Relaxed structures: F-43m BeTe(110) on I4/mmm Ba2ZnN2(101)

5 cells of BeTe(110) on 4 of Ba2ZnN2(101), with [1-12] along [1-1-1]; the film is strained by +2.6% and −2.7% in the plane and +0.1% along its normal. The learned potential PET-MAD placed the film on the substrate, for up to three pairs of terminations. DFT then relaxed up to 6 Å on each side of the interface, with the rest of the substrate held and the rest of the film rigid, and the same atoms of each slab alone.

The interface (48 Ba, 50 Be, 48 N, 50 Te and 24 Zn atoms), relaxed in r2SCAN+rVV10:
220
Lattice="2.0729 6.7816 0 -14.5102 6.7816 0 0 0 57.6" pbc="T T F"
Ba -4.145 2.487 7.135
Ba 0.001 2.487 7.135
Ba -10.363 9.268 7.135
Ba -6.218 9.268 7.135
N -8.291 4.718 8.297
N -4.145 4.718 8.297
N 0.001 4.718 8.297
Zn -12.437 6.517 8.318
Zn -8.291 6.517 8.318
Zn -4.145 6.517 8.318
Zn 0 6.517 8.318
N -10.363 11.5 8.297
N -2.074 1.563 8.601
N -12.438 8.344 8.601
N -8.292 8.344 8.601
N -4.147 8.344 8.601
Ba -6.219 3.998 9.823
Ba -2.073 3.998 9.823
Ba -12.438 10.78 9.823
Ba -8.292 10.78 9.823
Ba 0 0.941 10.97
Ba -10.365 7.723 10.97
Ba -6.219 7.723 10.97
Ba -2.073 7.723 10.97
N -4.151 3.298 11.9
N -0.005 3.298 11.9
N -10.369 10.08 11.9
N -6.224 10.08 11.9
Zn -8.292 5.069 12.345
Zn -4.146 5.069 12.345
Zn 0 5.069 12.345
Zn -10.364 11.851 12.345
N -12.437 6.806 12.903
N -8.292 6.806 12.903
N -4.146 6.806 12.903
N 0 6.806 12.903
Ba -2.073 2.525 13.706
Ba -12.437 9.307 13.706
Ba -8.291 9.307 13.706
Ba -4.146 9.307 13.706
Ba -10.364 6.345 14.932
Ba -6.219 6.345 14.932
Ba -2.073 6.345 14.932
Ba -12.437 13.127 14.932
N -4.146 2.065 15.735
N 0 2.065 15.735
N -10.364 8.846 15.735
N -6.219 8.846 15.735
Zn -4.146 3.802 16.293
Zn 0 3.802 16.293
Zn -10.364 10.583 16.293
Zn -6.219 10.583 16.293
N -8.291 5.539 16.85
N -4.146 5.539 16.85
N 0 5.539 16.85
N -10.364 12.32 16.85
Ba -2.073 1.258 17.653
Ba -12.437 8.04 17.653
Ba -8.292 8.04 17.653
Ba -4.146 8.04 17.653
Ba -10.364 5.078 18.88
Ba -6.219 5.078 18.88
Ba -2.073 5.078 18.88
Ba -12.437 11.86 18.88
N 0 0.797 19.682
N -10.364 7.579 19.682
N -6.219 7.579 19.682
N -2.073 7.579 19.682
Zn -4.146 2.534 20.24
Zn 0 2.534 20.24
Zn -10.364 9.316 20.24
Zn -6.219 9.316 20.24
N -8.292 4.271 20.798
N -4.146 4.271 20.798
N 0 4.271 20.798
N -10.364 11.053 20.798
Ba -12.437 6.773 21.601
Ba -8.292 6.773 21.601
Ba -4.146 6.773 21.601
Ba 0 6.773 21.601
Ba -6.219 3.811 22.827
Ba -2.073 3.811 22.827
Ba -12.437 10.592 22.827
Ba -8.292 10.592 22.827
N -10.364 6.312 23.63
N -6.219 6.312 23.63
N -2.073 6.312 23.63
N -12.437 13.094 23.63
Zn 0 1.267 24.187
Zn -10.364 8.049 24.187
Zn -6.219 8.049 24.187
Zn -2.073 8.049 24.187
N -4.152 3.036 24.616
N 0.002 3.035 24.619
N -10.358 9.812 24.633
N -6.218 9.812 24.63
Ba -8.293 5.444 25.575
Ba -4.143 5.445 25.565
Ba -0.005 5.42 25.616
Ba -10.375 12.204 25.627
Ba -2.06 2.344 26.69
Ba -12.44 9.136 26.735
Ba -4.16 9.165 26.703
Ba -8.315 9.166 26.753
N -2.034 4.778 27.842
N -6.229 4.888 27.778
N -8.376 11.604 27.889
N -12.469 11.515 27.952
N -0.005 1.578 28.195
Zn -10.415 6.638 28.228
Zn -2.048 6.6 28.171
Zn -6.215 6.695 28.173
N -2.075 8.397 28.176
Zn -12.459 13.343 28.233
N -10.373 8.437 28.281
N -6.217 8.494 28.288
Ba -4.176 3.937 29.281
Ba -0.034 3.821 29.428
Ba -8.313 4.014 29.366
Ba -10.394 10.652 29.501
Te 1.24 6.414 32.178
Te -11.625 7.782 32.162
Te -2.46 5.033 32.299
Te -7.876 9.098 32.252
Te -6.185 3.649 32.354
Be -9.413 7.384 32.844
Be -5.638 8.674 32.849
Be -11.051 12.866 32.889
Be -3.933 3.297 32.973
Be -0.22 4.727 32.988
Be -1.121 0.845 34.315
Be -11.912 9.001 34.3
Be -8.199 10.385 34.329
Te 0.282 2.907 34.401
Be -6.548 4.973 34.382
Te -8.867 5.649 34.38
Be -2.798 6.304 34.37
Te -5.119 6.983 34.413
Te -1.365 8.317 34.434
Te -10.516 11.074 34.368
Be -3.84 2.939 36.402
Te -6.16 3.614 36.378
Be -0.101 4.288 36.391
Te -2.421 4.963 36.378
Te 1.314 6.319 36.364
Be -9.238 7.013 36.394
Te -11.547 7.688 36.356
Be -5.51 8.37 36.401
Te -7.822 9.048 36.36
Be -10.882 12.43 36.387
Be -1.144 0.897 38.373
Te 0.272 2.928 38.373
Be -6.534 4.965 38.373
Te -8.849 5.64 38.373
Be -2.803 6.322 38.373
Te -5.118 6.997 38.373
Te -1.387 8.353 38.373
Be -11.923 9.034 38.373
Be -8.192 10.391 38.373
Te -10.507 11.066 38.373
Be -3.839 2.931 40.371
Te -6.154 3.606 40.371
Be -0.108 4.287 40.371
Te -2.423 4.962 40.371
Te 1.308 6.319 40.371
Be -9.229 7 40.371
Te -11.544 7.675 40.371
Be -5.498 8.356 40.371
Te -7.813 9.031 40.371
Be -10.887 12.425 40.371
Be -1.144 0.897 42.37
Te 0.272 2.928 42.37
Be -6.534 4.965 42.37
Te -8.849 5.64 42.37
Be -2.803 6.322 42.37
Te -5.118 6.997 42.37
Te -1.387 8.353 42.37
Be -11.923 9.034 42.37
Be -8.192 10.391 42.37
Te -10.507 11.066 42.37
Be -3.839 2.931 44.368
Te -6.154 3.606 44.367
Be -0.108 4.287 44.368
Te -2.423 4.962 44.367
Te 1.308 6.319 44.367
Be -9.229 7 44.368
Te -11.544 7.675 44.367
Be -5.498 8.356 44.368
Te -7.813 9.031 44.367
Be -10.887 12.425 44.368
Be -1.147 0.909 46.338
Be -6.536 4.978 46.338
Be -2.805 6.334 46.338
Be -11.926 9.047 46.338
Be -8.194 10.403 46.338
Te 0.269 2.94 46.362
Te -8.852 5.652 46.362
Te -5.12 7.009 46.362
Te -1.389 8.365 46.362
Te -10.51 11.078 46.362
Te -6.155 3.603 48.328
Te -2.423 4.96 48.328
Te 1.308 6.316 48.328
Te -11.544 7.672 48.328
Te -7.813 9.029 48.328
Be -3.837 2.92 48.41
Be -0.105 4.277 48.41
Be -9.226 6.989 48.41
Be -5.495 8.346 48.41
Be -10.884 12.415 48.41
Be -1.281 1.29 49.847
Be -6.671 5.359 49.847
Be -2.94 6.715 49.847
Be -12.06 9.428 49.847
Be -8.329 10.784 49.847
Te -3.516 1.668 50.49
Te 0.216 3.024 50.49
Te -8.905 5.737 50.49
Te -5.174 7.093 50.49
Te -10.563 11.162 50.49

The strained slab of F-43m BeTe(110) alone (50 Be and 50 Te atoms), relaxed in r2SCAN+rVV10:
100
Lattice="2.0729 6.7816 0 -14.5102 6.7816 0 0 0 32" pbc="T T F"
Te -6.216 3.719 6.881
Te -2.484 5.075 6.881
Te 1.247 6.431 6.881
Te -11.605 7.789 6.881
Te -7.874 9.144 6.882
Be -3.983 3.344 7.526
Be -0.25 4.7 7.526
Be -9.372 7.413 7.526
Be -5.641 8.77 7.526
Be -11.03 12.839 7.526
Be -1.144 0.906 8.959
Te 0.269 2.942 9.039
Be -6.534 4.974 8.959
Te -8.852 5.655 9.039
Be -2.803 6.331 8.959
Te -5.121 7.012 9.038
Te -1.39 8.368 9.038
Be -11.923 9.043 8.96
Be -8.192 10.399 8.96
Te -10.51 11.08 9.038
Be -3.845 2.956 11.031
Te -6.16 3.63 11.005
Be -0.113 4.313 11.031
Te -2.428 4.986 11.005
Te 1.303 6.343 11.005
Be -9.235 7.025 11.031
Te -11.55 7.698 11.005
Be -5.502 8.381 11.031
Te -7.818 9.055 11.006
Be -10.892 12.45 11.031
Be -1.15 0.909 13.003
Te 0.267 2.941 13.003
Be -6.539 4.978 13.003
Te -8.854 5.653 13.003
Be -2.808 6.335 13.003
Te -5.123 7.01 13.003
Te -1.392 8.366 13.003
Be -11.929 9.047 13.003
Be -8.197 10.404 13.003
Te -10.512 11.079 13.003
Be -3.844 2.944 15.001
Te -6.159 3.619 15.001
Be -0.113 4.3 15.001
Te -2.428 4.975 15.001
Te 1.303 6.331 15.001
Be -9.234 7.013 15.001
Te -11.549 7.688 15.001
Be -5.503 8.369 15.001
Te -7.818 9.044 15.001
Be -10.892 12.438 15.001
Be -1.15 0.909 16.999
Te 0.267 2.941 16.999
Be -6.539 4.978 16.999
Te -8.854 5.653 16.999
Be -2.808 6.335 16.999
Te -5.123 7.01 16.999
Te -1.392 8.366 16.999
Be -11.929 9.047 16.999
Be -8.197 10.404 16.999
Te -10.512 11.079 16.999
Be -3.844 2.944 18.997
Te -6.159 3.619 18.997
Be -0.113 4.3 18.997
Te -2.428 4.975 18.997
Te 1.303 6.331 18.997
Be -9.234 7.013 18.997
Te -11.549 7.688 18.997
Be -5.503 8.369 18.997
Te -7.818 9.044 18.997
Be -10.892 12.438 18.997
Be -1.152 0.921 20.967
Te 0.264 2.953 20.992
Be -6.541 4.99 20.967
Te -8.857 5.665 20.992
Be -2.81 6.347 20.967
Te -5.126 7.021 20.992
Te -1.394 8.378 20.992
Be -11.931 9.059 20.967
Be -8.199 10.416 20.967
Te -10.515 11.091 20.992
Be -3.842 2.933 23.039
Te -6.16 3.616 22.957
Be -0.11 4.29 23.039
Te -2.428 4.973 22.957
Te 1.303 6.329 22.957
Be -9.231 7.002 23.039
Te -11.549 7.685 22.957
Be -5.5 8.358 23.039
Te -7.818 9.041 22.957
Be -10.889 12.428 23.039
Be -1.286 1.303 24.477
Be -6.676 5.372 24.477
Be -2.945 6.728 24.477
Be -12.065 9.441 24.477
Be -8.334 10.797 24.477
Te -3.521 1.68 25.119
Te 0.21 3.037 25.119
Te -8.91 5.749 25.119
Te -5.179 7.106 25.119
Te -10.569 11.175 25.119
